Relaxed structures from a DFT study of XeF2 adsorbed on chlorinated rutile TiO2(110), with 2.6 terminal Cl and 2.6 bridging Cl per nm²

They can include metastable forms and reference structures, such as a clean host or a free molecule. Learned potentials proposed many of the starting structures, and made any amorphous part.

A slab (Cl6F2H12O75Ti36Xe), relaxed in r2SCAN+rVV10 with the first 54 atoms held:
132
Lattice="10.9719 0 0 3.3121 10.4601 0 0 0 32" pbc="T T F"
H 0.694 0.504 5
H 3.074 2.247 5
H 5.455 3.991 5
H 7.835 5.734 5
H 10.216 7.477 5
H 12.597 9.221 5
H 6.2 1.511 5.433
O 2.484 1.582 5.391
O 4.865 3.325 5.391
H 8.581 3.255 5.433
H 10.962 4.998 5.433
O 7.245 5.068 5.391
H 2.371 6.741 5.433
O 9.626 6.812 5.391
H 4.751 8.485 5.433
O 12.007 8.555 5.391
H 7.132 10.228 5.433
O 3.415 10.299 5.391
O 6.676 0.872 6.001
O 9.057 2.615 6.001
O 11.438 4.358 6.001
O 2.846 6.102 6.001
O 5.227 7.845 6.001
O 7.608 9.588 6.001
Ti 0 0 7.27
Ti 5.486 0 7.27
O 9.032 0.152 7.27
O 4.321 1.591 7.27
Ti 2.381 1.743 7.27
Ti 7.867 1.743 7.27
O 11.413 1.895 7.27
O 6.701 3.335 7.27
Ti 4.761 3.487 7.27
Ti 10.247 3.487 7.27
O 2.821 3.639 7.27
O 9.082 5.078 7.27
Ti 1.656 5.23 7.27
Ti 7.142 5.23 7.27
O 5.202 5.382 7.27
O 11.463 6.821 7.27
Ti 4.037 6.973 7.27
Ti 9.523 6.973 7.27
O 7.583 7.125 7.27
O 2.871 8.565 7.27
Ti 6.417 8.717 7.27
Ti 11.903 8.717 7.27
O 9.963 8.869 7.27
O 5.252 10.308 7.27
O 6.676 0.872 8.538
O 9.057 2.615 8.538
O 11.438 4.358 8.538
O 2.846 6.102 8.538
O 5.227 7.845 8.538
O 7.608 9.588 8.538
O 2.418 1.746 9.296
O 4.764 3.457 9.294
O 7.164 5.218 9.274
O 9.556 6.978 9.294
O 11.904 8.701 9.286
O 3.335 10.456 9.268
Ti 5.908 4.309 10.446
Ti 13.097 9.566 10.385
O 8.627 0.711 10.534
Ti 1.288 0.921 10.476
O 10.999 2.453 10.532
Ti 9.072 2.622 10.55
O 7.137 2.752 10.542
O 2.417 4.203 10.539
O 9.505 4.49 10.538
O 4.801 5.947 10.522
Ti 2.858 6.095 10.546
Ti 8.369 6.123 10.461
O 11.895 6.247 10.538
O 7.181 7.689 10.529
O 3.299 7.991 10.529
Ti 7.612 9.59 10.527
O 5.688 9.731 10.535
Ti 6.696 0.852 10.571
O 4.765 1.009 10.569
Ti 11.462 4.347 10.589
Ti 5.237 7.833 10.642
O 9.566 9.438 10.553
Ti 3.598 2.619 10.731
Ti 10.691 7.797 10.65
O 2.381 1.72 11.84
O 4.801 3.5 11.836
O 7.165 5.216 11.768
O 9.525 6.955 11.824
O 11.933 8.72 11.837
O 3.313 10.449 11.763
O 11.462 4.359 12.498
O 2.858 6.096 12.49
O 5.233 7.838 12.538
O 7.607 9.573 12.506
O 6.712 0.879 12.58
O 9.063 2.6 12.564
Ti 7.156 5.225 13.535
Ti 3.328 10.452 13.526
Ti 7.894 1.753 13.686
Ti 11.895 8.721 13.706
O 9.071 0.158 13.847
O 11.412 1.867 13.815
O 9.076 5.07 13.826
O 5.256 5.396 13.794
Ti 3.943 6.899 13.786
O 7.57 7.084 13.819
O 2.899 8.59 13.831
Ti 6.479 8.74 13.806
O 9.983 8.858 13.82
O 5.223 10.277 13.814
O 4.341 1.601 13.875
O 6.747 3.346 13.851
O 2.854 3.601 13.864
Ti 10.398 3.578 13.855
Ti 1.701 5.218 13.943
O 11.463 6.847 13.856
Ti 8.693 10.399 13.884
Ti 2.373 1.722 14.031
Ti 4.788 3.505 14.026
Ti 9.532 6.954 14.001
O 11.476 4.376 15.029
O 2.861 6.109 15.008
O 7.588 9.559 14.996
Cl 9.119 2.644 15.648
Cl 6.677 0.789 15.651
Cl 5.239 7.82 15.667
F 12.002 8.775 15.797
Cl 2.244 1.599 16.243
Cl 4.879 3.695 16.238
Cl 9.419 6.942 16.242
Xe 12.683 7.742 17.503
F 2.349 6.866 19.117

A slab (Cl6F2H12O75Ti36Xe), relaxed in r2SCAN+rVV10 with the first 54 atoms held:
132
Lattice="10.9719 0 0 3.3121 10.4601 0 0 0 32" pbc="T T F"
H 0.694 0.504 5
H 3.074 2.247 5
H 5.455 3.991 5
H 7.835 5.734 5
H 10.216 7.477 5
H 12.597 9.221 5
H 6.2 1.511 5.433
O 2.484 1.582 5.391
O 4.865 3.325 5.391
H 8.581 3.255 5.433
H 10.962 4.998 5.433
O 7.245 5.068 5.391
H 2.371 6.741 5.433
O 9.626 6.812 5.391
H 4.751 8.485 5.433
O 12.007 8.555 5.391
H 7.132 10.228 5.433
O 3.415 10.299 5.391
O 6.676 0.872 6.001
O 9.057 2.615 6.001
O 11.438 4.358 6.001
O 2.846 6.102 6.001
O 5.227 7.845 6.001
O 7.608 9.588 6.001
Ti 0 0 7.27
Ti 5.486 0 7.27
O 9.032 0.152 7.27
O 4.321 1.591 7.27
Ti 2.381 1.743 7.27
Ti 7.867 1.743 7.27
O 11.413 1.895 7.27
O 6.701 3.335 7.27
Ti 4.761 3.487 7.27
Ti 10.247 3.487 7.27
O 2.821 3.639 7.27
O 9.082 5.078 7.27
Ti 1.656 5.23 7.27
Ti 7.142 5.23 7.27
O 5.202 5.382 7.27
O 11.463 6.821 7.27
Ti 4.037 6.973 7.27
Ti 9.523 6.973 7.27
O 7.583 7.125 7.27
O 2.871 8.565 7.27
Ti 6.417 8.717 7.27
Ti 11.903 8.717 7.27
O 9.963 8.869 7.27
O 5.252 10.308 7.27
O 6.676 0.872 8.538
O 9.057 2.615 8.538
O 11.438 4.358 8.538
O 2.846 6.102 8.538
O 5.227 7.845 8.538
O 7.608 9.588 8.538
O 2.418 1.745 9.295
O 4.764 3.457 9.294
O 7.164 5.218 9.273
O 9.556 6.978 9.293
O 11.904 8.7 9.286
O 3.335 10.456 9.268
Ti 5.91 4.309 10.445
Ti 13.098 9.565 10.384
O 8.628 0.711 10.533
Ti 1.289 0.92 10.476
O 10.999 2.453 10.532
Ti 9.075 2.619 10.55
O 7.137 2.752 10.542
O 2.417 4.203 10.539
O 9.505 4.49 10.538
O 4.801 5.947 10.521
Ti 2.86 6.094 10.546
Ti 8.37 6.123 10.461
O 11.894 6.247 10.538
O 7.182 7.689 10.528
O 3.299 7.991 10.529
Ti 7.613 9.588 10.527
O 5.688 9.731 10.535
Ti 6.695 0.854 10.569
O 4.765 1.01 10.569
Ti 11.462 4.349 10.589
Ti 5.237 7.833 10.641
O 9.565 9.438 10.552
Ti 3.597 2.62 10.731
Ti 10.692 7.797 10.651
O 2.381 1.721 11.84
O 4.801 3.5 11.836
O 7.164 5.218 11.768
O 9.525 6.956 11.824
O 11.933 8.72 11.836
O 3.313 10.449 11.762
O 11.463 4.358 12.498
O 2.858 6.095 12.49
O 5.234 7.837 12.538
O 7.607 9.572 12.505
O 6.711 0.878 12.58
O 9.063 2.599 12.564
Ti 7.155 5.226 13.534
Ti 3.328 10.451 13.525
Ti 7.891 1.755 13.685
Ti 11.891 8.726 13.706
O 9.071 0.158 13.845
O 11.412 1.867 13.815
O 6.746 3.346 13.849
O 9.076 5.07 13.825
O 5.256 5.396 13.795
Ti 3.941 6.901 13.785
O 7.57 7.084 13.82
O 2.899 8.59 13.832
Ti 6.479 8.74 13.806
O 9.983 8.858 13.819
O 5.223 10.278 13.813
O 4.34 1.601 13.874
O 2.854 3.601 13.865
Ti 10.397 3.578 13.854
Ti 1.698 5.221 13.945
O 11.462 6.846 13.855
Ti 8.69 10.402 13.883
Ti 2.372 1.723 14.031
Ti 4.786 3.508 14.025
Ti 9.533 6.952 14.002
O 11.475 4.375 15.029
O 2.862 6.109 15.008
O 7.587 9.559 14.995
Cl 6.677 0.789 15.65
Cl 9.118 2.645 15.647
Cl 5.238 7.82 15.668
F 11.994 8.776 15.793
Cl 2.243 1.599 16.243
Cl 4.881 3.693 16.237
Cl 9.42 6.94 16.243
Xe 12.706 7.759 17.497
F 2.402 6.9 19.107

A slab (Cl6F2H12O75Ti36Xe), relaxed in r2SCAN+rVV10 with the first 54 atoms held:
132
Lattice="10.9719 0 0 3.3121 10.4601 0 0 0 32" pbc="T T F"
H 0.694 0.504 5
H 3.074 2.247 5
H 5.455 3.991 5
H 7.835 5.734 5
H 10.216 7.477 5
H 12.597 9.221 5
H 6.2 1.511 5.433
O 2.484 1.582 5.391
O 4.865 3.325 5.391
H 8.581 3.255 5.433
H 10.962 4.998 5.433
O 7.245 5.068 5.391
H 2.371 6.741 5.433
O 9.626 6.812 5.391
H 4.751 8.485 5.433
O 12.007 8.555 5.391
H 7.132 10.228 5.433
O 3.415 10.299 5.391
O 6.676 0.872 6.001
O 9.057 2.615 6.001
O 11.438 4.358 6.001
O 2.846 6.102 6.001
O 5.227 7.845 6.001
O 7.608 9.588 6.001
Ti 0 0 7.27
Ti 5.486 0 7.27
O 9.032 0.152 7.27
O 4.321 1.591 7.27
Ti 2.381 1.743 7.27
Ti 7.867 1.743 7.27
O 11.413 1.895 7.27
O 6.701 3.335 7.27
Ti 4.761 3.487 7.27
Ti 10.247 3.487 7.27
O 2.821 3.639 7.27
O 9.082 5.078 7.27
Ti 1.656 5.23 7.27
Ti 7.142 5.23 7.27
O 5.202 5.382 7.27
O 11.463 6.821 7.27
Ti 4.037 6.973 7.27
Ti 9.523 6.973 7.27
O 7.583 7.125 7.27
O 2.871 8.565 7.27
Ti 6.417 8.717 7.27
Ti 11.903 8.717 7.27
O 9.963 8.869 7.27
O 5.252 10.308 7.27
O 6.676 0.872 8.538
O 9.057 2.615 8.538
O 11.438 4.358 8.538
O 2.846 6.102 8.538
O 5.227 7.845 8.538
O 7.608 9.588 8.538
O 2.42 1.746 9.295
O 4.764 3.456 9.296
O 7.163 5.216 9.274
O 9.556 6.976 9.292
O 11.904 8.698 9.282
O 3.338 10.457 9.265
Ti 5.912 4.31 10.444
Ti 13.097 9.562 10.376
O 8.628 0.71 10.528
Ti 1.29 0.923 10.473
O 10.999 2.453 10.532
Ti 9.072 2.62 10.547
O 7.138 2.751 10.545
O 2.418 4.203 10.541
O 9.505 4.488 10.54
O 4.801 5.946 10.524
Ti 8.372 6.124 10.466
O 11.896 6.247 10.542
O 7.181 7.689 10.527
O 3.3 7.991 10.531
Ti 7.611 9.589 10.524
O 5.689 9.732 10.537
Ti 6.698 0.849 10.569
O 4.766 1.009 10.572
Ti 11.464 4.347 10.59
Ti 2.859 6.094 10.553
Ti 5.237 7.83 10.645
O 9.566 9.438 10.552
Ti 3.602 2.62 10.735
Ti 10.687 7.793 10.652
O 2.381 1.72 11.842
O 4.801 3.5 11.838
O 7.163 5.217 11.77
O 9.522 6.955 11.817
O 11.934 8.727 11.833
O 3.31 10.45 11.754
O 11.467 4.358 12.5
O 2.86 6.096 12.5
O 5.237 7.835 12.54
O 7.61 9.569 12.507
O 6.72 0.873 12.584
O 9.064 2.591 12.566
Ti 7.157 5.223 13.536
Ti 3.333 10.453 13.512
Ti 7.893 1.755 13.688
Ti 11.886 8.717 13.696
O 11.411 1.864 13.815
Ti 10.405 3.577 13.847
O 9.076 5.067 13.827
O 5.258 5.392 13.803
O 11.46 6.844 13.842
Ti 3.938 6.901 13.801
O 7.574 7.081 13.826
O 2.903 8.595 13.843
Ti 6.476 8.739 13.806
O 9.983 8.855 13.826
O 5.223 10.273 13.809
O 9.079 0.155 13.879
O 4.342 1.597 13.878
O 6.748 3.341 13.853
O 2.853 3.598 13.873
Ti 8.689 10.395 13.88
Ti 2.377 1.728 14.027
Ti 4.785 3.51 14.033
Ti 1.694 5.236 13.964
Ti 9.526 6.946 14.04
O 11.473 4.368 15.031
O 2.864 6.114 15.021
O 7.589 9.558 14.995
Cl 6.68 0.782 15.663
Cl 9.114 2.659 15.657
Cl 5.254 7.815 15.673
F 11.979 8.668 15.787
Cl 2.222 1.575 16.243
Cl 4.879 3.677 16.243
Cl 9.442 6.928 16.256
Xe 13.196 9.682 17.16
F 10.989 0.134 18.472

A slab (Cl6F2H12O75Ti36Xe), relaxed in r2SCAN+rVV10 with the first 54 atoms held:
132
Lattice="10.9719 0 0 3.3121 10.4601 0 0 0 32" pbc="T T F"
H 0.694 0.504 5
H 3.074 2.247 5
H 5.455 3.991 5
H 7.835 5.734 5
H 10.216 7.477 5
H 12.597 9.221 5
H 6.2 1.511 5.433
O 2.484 1.582 5.391
O 4.865 3.325 5.391
H 8.581 3.255 5.433
H 10.962 4.998 5.433
O 7.245 5.068 5.391
H 2.371 6.741 5.433
O 9.626 6.812 5.391
H 4.751 8.485 5.433
O 12.007 8.555 5.391
H 7.132 10.228 5.433
O 3.415 10.299 5.391
O 6.676 0.872 6.001
O 9.057 2.615 6.001
O 11.438 4.358 6.001
O 2.846 6.102 6.001
O 5.227 7.845 6.001
O 7.608 9.588 6.001
Ti 0 0 7.27
Ti 5.486 0 7.27
O 9.032 0.152 7.27
O 4.321 1.591 7.27
Ti 2.381 1.743 7.27
Ti 7.867 1.743 7.27
O 11.413 1.895 7.27
O 6.701 3.335 7.27
Ti 4.761 3.487 7.27
Ti 10.247 3.487 7.27
O 2.821 3.639 7.27
O 9.082 5.078 7.27
Ti 1.656 5.23 7.27
Ti 7.142 5.23 7.27
O 5.202 5.382 7.27
O 11.463 6.821 7.27
Ti 4.037 6.973 7.27
Ti 9.523 6.973 7.27
O 7.583 7.125 7.27
O 2.871 8.565 7.27
Ti 6.417 8.717 7.27
Ti 11.903 8.717 7.27
O 9.963 8.869 7.27
O 5.252 10.308 7.27
O 6.676 0.872 8.538
O 9.057 2.615 8.538
O 11.438 4.358 8.538
O 2.846 6.102 8.538
O 5.227 7.845 8.538
O 7.608 9.588 8.538
O 2.42 1.746 9.295
O 4.764 3.456 9.295
O 7.163 5.216 9.274
O 9.557 6.976 9.292
O 11.904 8.698 9.282
O 3.338 10.456 9.265
Ti 5.912 4.31 10.444
Ti 13.097 9.562 10.376
O 8.628 0.71 10.528
Ti 1.291 0.922 10.473
O 11 2.453 10.532
Ti 9.073 2.619 10.547
O 7.138 2.75 10.545
O 2.418 4.203 10.541
O 9.505 4.488 10.54
O 4.801 5.946 10.524
Ti 8.373 6.122 10.466
O 11.896 6.247 10.542
O 7.181 7.689 10.527
O 3.299 7.991 10.531
Ti 7.612 9.587 10.524
O 5.689 9.731 10.538
Ti 6.697 0.851 10.569
O 4.766 1.009 10.573
Ti 11.465 4.346 10.59
Ti 2.859 6.094 10.553
Ti 5.237 7.831 10.646
O 9.566 9.438 10.551
Ti 3.603 2.619 10.734
Ti 10.687 7.793 10.651
O 2.381 1.72 11.842
O 4.801 3.5 11.838
O 7.163 5.217 11.769
O 9.522 6.955 11.817
O 11.934 8.727 11.833
O 3.309 10.45 11.754
O 11.466 4.357 12.5
O 2.861 6.095 12.499
O 5.238 7.834 12.54
O 7.61 9.568 12.506
O 6.72 0.872 12.584
O 9.065 2.59 12.566
Ti 7.157 5.221 13.536
Ti 3.333 10.451 13.512
Ti 7.893 1.755 13.689
Ti 11.886 8.716 13.695
O 11.411 1.863 13.816
Ti 10.407 3.574 13.847
O 9.076 5.066 13.826
O 5.259 5.392 13.803
O 11.461 6.843 13.841
Ti 3.938 6.9 13.801
O 7.574 7.08 13.827
O 2.903 8.594 13.841
Ti 6.478 8.735 13.806
O 9.983 8.854 13.826
O 5.223 10.272 13.809
O 9.079 0.154 13.88
O 4.342 1.597 13.878
O 6.748 3.341 13.852
O 2.854 3.598 13.873
Ti 8.69 10.393 13.879
Ti 2.379 1.724 14.027
Ti 4.783 3.51 14.033
Ti 1.694 5.235 13.964
Ti 9.527 6.943 14.041
O 11.474 4.367 15.031
O 2.864 6.113 15.02
O 7.589 9.557 14.995
Cl 6.679 0.782 15.662
Cl 9.112 2.661 15.657
Cl 5.253 7.816 15.674
F 11.978 8.667 15.787
Cl 2.226 1.575 16.242
Cl 4.88 3.678 16.243
Cl 9.444 6.927 16.256
Xe 13.193 9.689 17.155
F 10.981 0.152 18.462

A slab (Cl6F2H12O75Ti36Xe), relaxed in r2SCAN+rVV10 with the first 54 atoms held:
132
Lattice="10.9719 0 0 3.3121 10.4601 0 0 0 32" pbc="T T F"
H 0.694 0.504 5
H 3.074 2.247 5
H 5.455 3.991 5
H 7.835 5.734 5
H 10.216 7.477 5
H 12.597 9.221 5
H 6.2 1.511 5.433
O 2.484 1.582 5.391
O 4.865 3.325 5.391
H 8.581 3.255 5.433
H 10.962 4.998 5.433
O 7.245 5.068 5.391
H 2.371 6.741 5.433
O 9.626 6.812 5.391
H 4.751 8.485 5.433
O 12.007 8.555 5.391
H 7.132 10.228 5.433
O 3.415 10.299 5.391
O 6.676 0.872 6.001
O 9.057 2.615 6.001
O 11.438 4.358 6.001
O 2.846 6.102 6.001
O 5.227 7.845 6.001
O 7.608 9.588 6.001
Ti 0 0 7.27
Ti 5.486 0 7.27
O 9.032 0.152 7.27
O 4.321 1.591 7.27
Ti 2.381 1.743 7.27
Ti 7.867 1.743 7.27
O 11.413 1.895 7.27
O 6.701 3.335 7.27
Ti 4.761 3.487 7.27
Ti 10.247 3.487 7.27
O 2.821 3.639 7.27
O 9.082 5.078 7.27
Ti 1.656 5.23 7.27
Ti 7.142 5.23 7.27
O 5.202 5.382 7.27
O 11.463 6.821 7.27
Ti 4.037 6.973 7.27
Ti 9.523 6.973 7.27
O 7.583 7.125 7.27
O 2.871 8.565 7.27
Ti 6.417 8.717 7.27
Ti 11.903 8.717 7.27
O 9.963 8.869 7.27
O 5.252 10.308 7.27
O 6.676 0.872 8.538
O 9.057 2.615 8.538
O 11.438 4.358 8.538
O 2.846 6.102 8.538
O 5.227 7.845 8.538
O 7.608 9.588 8.538
O 2.396 1.722 9.276
O 4.781 3.467 9.271
O 7.175 5.221 9.272
O 9.561 6.978 9.291
O 11.92 8.71 9.311
O 3.32 10.442 9.289
Ti 3.54 2.579 10.425
Ti 5.999 4.369 10.401
Ti 1.111 0.786 10.543
O 4.754 1.018 10.542
O 10.998 2.454 10.537
O 7.129 2.762 10.536
O 2.426 4.189 10.508
O 9.506 4.492 10.546
O 4.809 5.932 10.514
Ti 8.447 6.176 10.52
O 11.904 6.24 10.55
O 7.183 7.688 10.527
Ti 7.611 9.582 10.53
O 8.62 0.722 10.552
Ti 6.69 0.852 10.578
Ti 9.072 2.619 10.551
Ti 11.458 4.347 10.593
Ti 2.863 6.093 10.563
Ti 10.766 7.847 10.645
O 3.309 7.978 10.557
O 9.562 9.447 10.555
Ti 13.072 9.547 10.583
O 5.689 9.73 10.552
Ti 5.242 7.823 10.658
O 0.023 0.005 11.822
O 2.412 1.753 11.796
O 4.786 3.479 11.798
O 7.137 5.209 11.787
O 9.523 6.961 11.825
O 11.925 8.713 11.846
O 11.473 4.356 12.494
O 2.889 6.06 12.502
O 5.253 7.803 12.55
O 7.621 9.562 12.503
O 6.696 0.892 12.577
O 9.05 2.61 12.567
Ti 2.387 1.739 13.612
Ti 4.791 3.446 13.581
Ti 7.155 5.216 13.569
Ti 7.914 1.722 13.69
O 9.054 0.161 13.821
O 11.467 1.907 13.793
O 9.061 5.053 13.824
O 11.446 6.814 13.824
Ti 3.949 6.88 13.828
O 7.56 7.065 13.832
O 2.91 8.567 13.791
Ti 6.473 8.746 13.812
O 9.974 8.845 13.828
O 5.294 10.317 13.792
O 4.337 1.59 13.854
O 6.709 3.331 13.902
O 2.879 3.601 13.873
Ti 10.407 3.568 13.854
O 5.238 5.33 13.907
Ti 8.727 10.349 13.886
Ti 3.322 10.429 13.93
Ti 1.69 5.235 13.96
Ti 9.521 6.938 14.027
Ti 11.911 8.68 13.973
O 11.481 4.36 15.032
O 2.851 6.112 15.028
O 7.6 9.546 15.001
Cl 9.123 2.644 15.637
F 0.13 0.064 15.707
Cl 6.661 0.812 15.659
Cl 5.244 7.836 15.664
F 11.993 8.709 15.727
Cl 9.45 6.917 16.237
Cl 2.316 1.692 16.401
Cl 3.816 2.929 16.86
Xe 9.254 0.05 18.71

A slab (Cl6F2H12O75Ti36Xe), relaxed in r2SCAN+rVV10 with the first 54 atoms held:
132
Lattice="10.9719 0 0 3.3121 10.4601 0 0 0 32" pbc="T T F"
H 0.694 0.504 5
H 3.074 2.247 5
H 5.455 3.991 5
H 7.835 5.734 5
H 10.216 7.477 5
H 12.597 9.221 5
H 6.2 1.511 5.433
O 2.484 1.582 5.391
O 4.865 3.325 5.391
H 8.581 3.255 5.433
H 10.962 4.998 5.433
O 7.245 5.068 5.391
H 2.371 6.741 5.433
O 9.626 6.812 5.391
H 4.751 8.485 5.433
O 12.007 8.555 5.391
H 7.132 10.228 5.433
O 3.415 10.299 5.391
O 6.676 0.872 6.001
O 9.057 2.615 6.001
O 11.438 4.358 6.001
O 2.846 6.102 6.001
O 5.227 7.845 6.001
O 7.608 9.588 6.001
Ti 0 0 7.27
Ti 5.486 0 7.27
O 9.032 0.152 7.27
O 4.321 1.591 7.27
Ti 2.381 1.743 7.27
Ti 7.867 1.743 7.27
O 11.413 1.895 7.27
O 6.701 3.335 7.27
Ti 4.761 3.487 7.27
Ti 10.247 3.487 7.27
O 2.821 3.639 7.27
O 9.082 5.078 7.27
Ti 1.656 5.23 7.27
Ti 7.142 5.23 7.27
O 5.202 5.382 7.27
O 11.463 6.821 7.27
Ti 4.037 6.973 7.27
Ti 9.523 6.973 7.27
O 7.583 7.125 7.27
O 2.871 8.565 7.27
Ti 6.417 8.717 7.27
Ti 11.903 8.717 7.27
O 9.963 8.869 7.27
O 5.252 10.308 7.27
O 6.676 0.872 8.538
O 9.057 2.615 8.538
O 11.438 4.358 8.538
O 2.846 6.102 8.538
O 5.227 7.845 8.538
O 7.608 9.588 8.538
O 2.408 1.727 9.289
O 4.774 3.47 9.275
O 7.178 5.23 9.271
O 9.556 6.976 9.305
O 11.904 8.69 9.296
O 3.338 10.447 9.285
Ti 5.973 4.351 10.365
Ti 13.056 9.541 10.443
O 8.627 0.712 10.517
Ti 1.231 0.862 10.507
O 11.005 2.448 10.517
Ti 9.091 2.603 10.539
O 7.127 2.757 10.526
O 2.425 4.198 10.529
O 9.512 4.493 10.54
O 4.805 5.937 10.53
Ti 8.438 6.147 10.507
O 7.183 7.689 10.538
O 3.31 7.985 10.549
Ti 7.632 9.559 10.53
Ti 6.683 0.875 10.562
O 4.761 1.014 10.554
Ti 3.512 2.555 10.589
Ti 11.458 4.354 10.611
Ti 2.867 6.091 10.559
O 11.897 6.236 10.566
O 9.562 9.44 10.562
O 5.688 9.728 10.552
Ti 5.238 7.832 10.666
Ti 10.746 7.838 10.721
O 0.016 0.01 11.8
O 2.391 1.738 11.819
O 4.795 3.483 11.793
O 7.142 5.205 11.799
O 9.517 6.955 11.845
O 11.949 8.729 11.831
O 9.069 2.594 12.501
O 11.452 4.312 12.517
O 2.867 6.076 12.509
O 7.615 9.572 12.518
O 6.731 0.889 12.562
O 5.251 7.826 12.562
Ti 4.788 3.45 13.575
Ti 7.154 5.234 13.582
Ti 3.344 10.451 13.58
Ti 7.933 1.738 13.66
O 4.37 1.598 13.831
O 11.453 6.814 13.816
Ti 3.946 6.869 13.826
O 7.568 7.08 13.846
O 2.928 8.595 13.831
Ti 6.481 8.747 13.832
O 9.992 8.859 13.825
O 9.091 0.171 13.858
O 11.442 1.859 13.918
O 6.717 3.328 13.887
Ti 10.376 3.55 13.89
O 2.891 3.615 13.878
O 9.062 5.053 13.854
O 5.219 5.337 13.862
O 5.251 10.298 13.871
Ti 8.743 10.351 13.878
Ti 1.671 5.232 13.967
Ti 9.536 6.943 14.036
Ti 11.941 8.699 13.971
Ti 2.415 1.741 14.081
F 9.095 2.631 15.033
O 11.448 4.347 15.05
O 2.84 6.107 15.027
O 7.626 9.565 15.006
Cl 6.744 0.888 15.642
Cl 5.242 7.829 15.674
F 11.977 8.668 15.727
Cl 9.491 6.955 16.242
Cl 2.57 1.744 16.285
Cl 6.881 4.396 16.451
Xe 10.37 0.363 17.394
Cl 6.768 5.575 18.058

A slab (Cl6H12O75Ti36), relaxed in r2SCAN+rVV10 with the first 54 atoms held:
129
Lattice="10.9719 0 0 3.3121 10.4601 0 0 0 28" pbc="T T F"
H 0.694 0.504 5
H 3.074 2.247 5
H 5.455 3.991 5
H 7.835 5.734 5
H 10.216 7.477 5
H 12.597 9.221 5
H 6.2 1.511 5.433
O 2.484 1.582 5.391
O 4.865 3.325 5.391
H 8.581 3.255 5.433
H 10.962 4.998 5.433
O 7.245 5.068 5.391
H 2.371 6.741 5.433
O 9.626 6.812 5.391
H 4.751 8.485 5.433
O 12.007 8.555 5.391
H 7.132 10.228 5.433
O 3.415 10.299 5.391
O 6.676 0.872 6.001
O 9.057 2.615 6.001
O 11.438 4.358 6.001
O 2.846 6.102 6.001
O 5.227 7.845 6.001
O 7.608 9.588 6.001
Ti 0 0 7.27
Ti 5.486 0 7.27
O 9.032 0.152 7.27
O 4.321 1.591 7.27
Ti 2.381 1.743 7.27
Ti 7.867 1.743 7.27
O 11.413 1.895 7.27
O 6.701 3.335 7.27
Ti 4.761 3.487 7.27
Ti 10.247 3.487 7.27
O 2.821 3.639 7.27
O 9.082 5.078 7.27
Ti 1.656 5.23 7.27
Ti 7.142 5.23 7.27
O 5.202 5.382 7.27
O 11.463 6.821 7.27
Ti 4.037 6.973 7.27
Ti 9.523 6.973 7.27
O 7.583 7.125 7.27
O 2.871 8.565 7.27
Ti 6.417 8.717 7.27
Ti 11.903 8.717 7.27
O 9.963 8.869 7.27
O 5.252 10.308 7.27
O 6.676 0.872 8.538
O 9.057 2.615 8.538
O 11.438 4.358 8.538
O 2.846 6.102 8.538
O 5.227 7.845 8.538
O 7.608 9.588 8.538
O 0.035 0.011 9.305
O 2.396 1.731 9.329
O 4.771 3.458 9.308
O 7.185 5.228 9.311
O 9.535 6.958 9.334
O 11.897 8.699 9.304
Ti 5.974 4.35 10.383
Ti 13.106 9.586 10.369
O 8.628 0.714 10.546
Ti 6.672 0.853 10.475
Ti 9.073 2.611 10.496
O 2.429 4.202 10.521
Ti 11.469 4.364 10.48
Ti 2.861 6.097 10.546
O 11.897 6.253 10.533
Ti 7.609 9.572 10.505
Ti 1.258 0.904 10.585
O 4.754 1.011 10.572
O 10.998 2.456 10.585
Ti 3.534 2.572 10.581
O 7.134 2.756 10.561
O 9.509 4.49 10.6
O 4.806 5.939 10.562
Ti 8.393 6.128 10.598
O 7.176 7.682 10.561
Ti 5.23 7.832 10.58
Ti 10.674 7.796 10.579
O 3.3 7.997 10.566
O 9.559 9.434 10.563
O 5.678 9.73 10.569
O 4.799 3.479 11.842
O 11.931 8.735 11.838
O 14.268 10.445 11.833
O 2.391 1.748 11.874
O 7.139 5.2 11.853
O 9.545 6.965 11.879
O 11.547 4.409 12.492
O 6.678 0.849 12.557
O 2.857 6.095 12.556
O 5.234 7.832 12.612
O 7.604 9.562 12.565
O 9.05 2.586 12.654
Ti 0.013 0.001 13.603
Ti 7.803 1.667 13.61
Ti 4.779 3.465 13.613
Ti 10.455 3.619 13.635
Ti 7.161 5.234 13.639
Ti 11.908 8.72 13.61
Ti 3.938 6.884 13.833
Ti 6.432 8.717 13.813
O 4.347 1.595 13.921
O 11.375 1.87 13.913
O 2.893 3.614 13.932
O 9.073 5.029 13.896
O 5.228 5.327 13.903
O 11.489 6.873 13.916
O 7.59 7.071 13.9
O 2.85 8.6 13.937
O 10.001 8.87 13.911
O 5.217 10.303 13.887
Ti 8.657 10.334 13.938
O 9.05 0.165 13.954
O 6.732 3.31 13.959
Ti 1.698 5.241 14.047
Ti 2.395 1.743 14.089
Ti 9.555 6.957 14.075
O 11.405 4.318 14.998
O 2.875 6.101 15.09
O 7.592 9.557 15.062
Cl 6.819 0.935 15.685
Cl 5.244 7.838 15.702
Cl 2.371 1.698 16.31
Cl 9.556 6.967 16.295
Cl 6.899 4.396 16.463
Cl 6.867 5.566 18.083
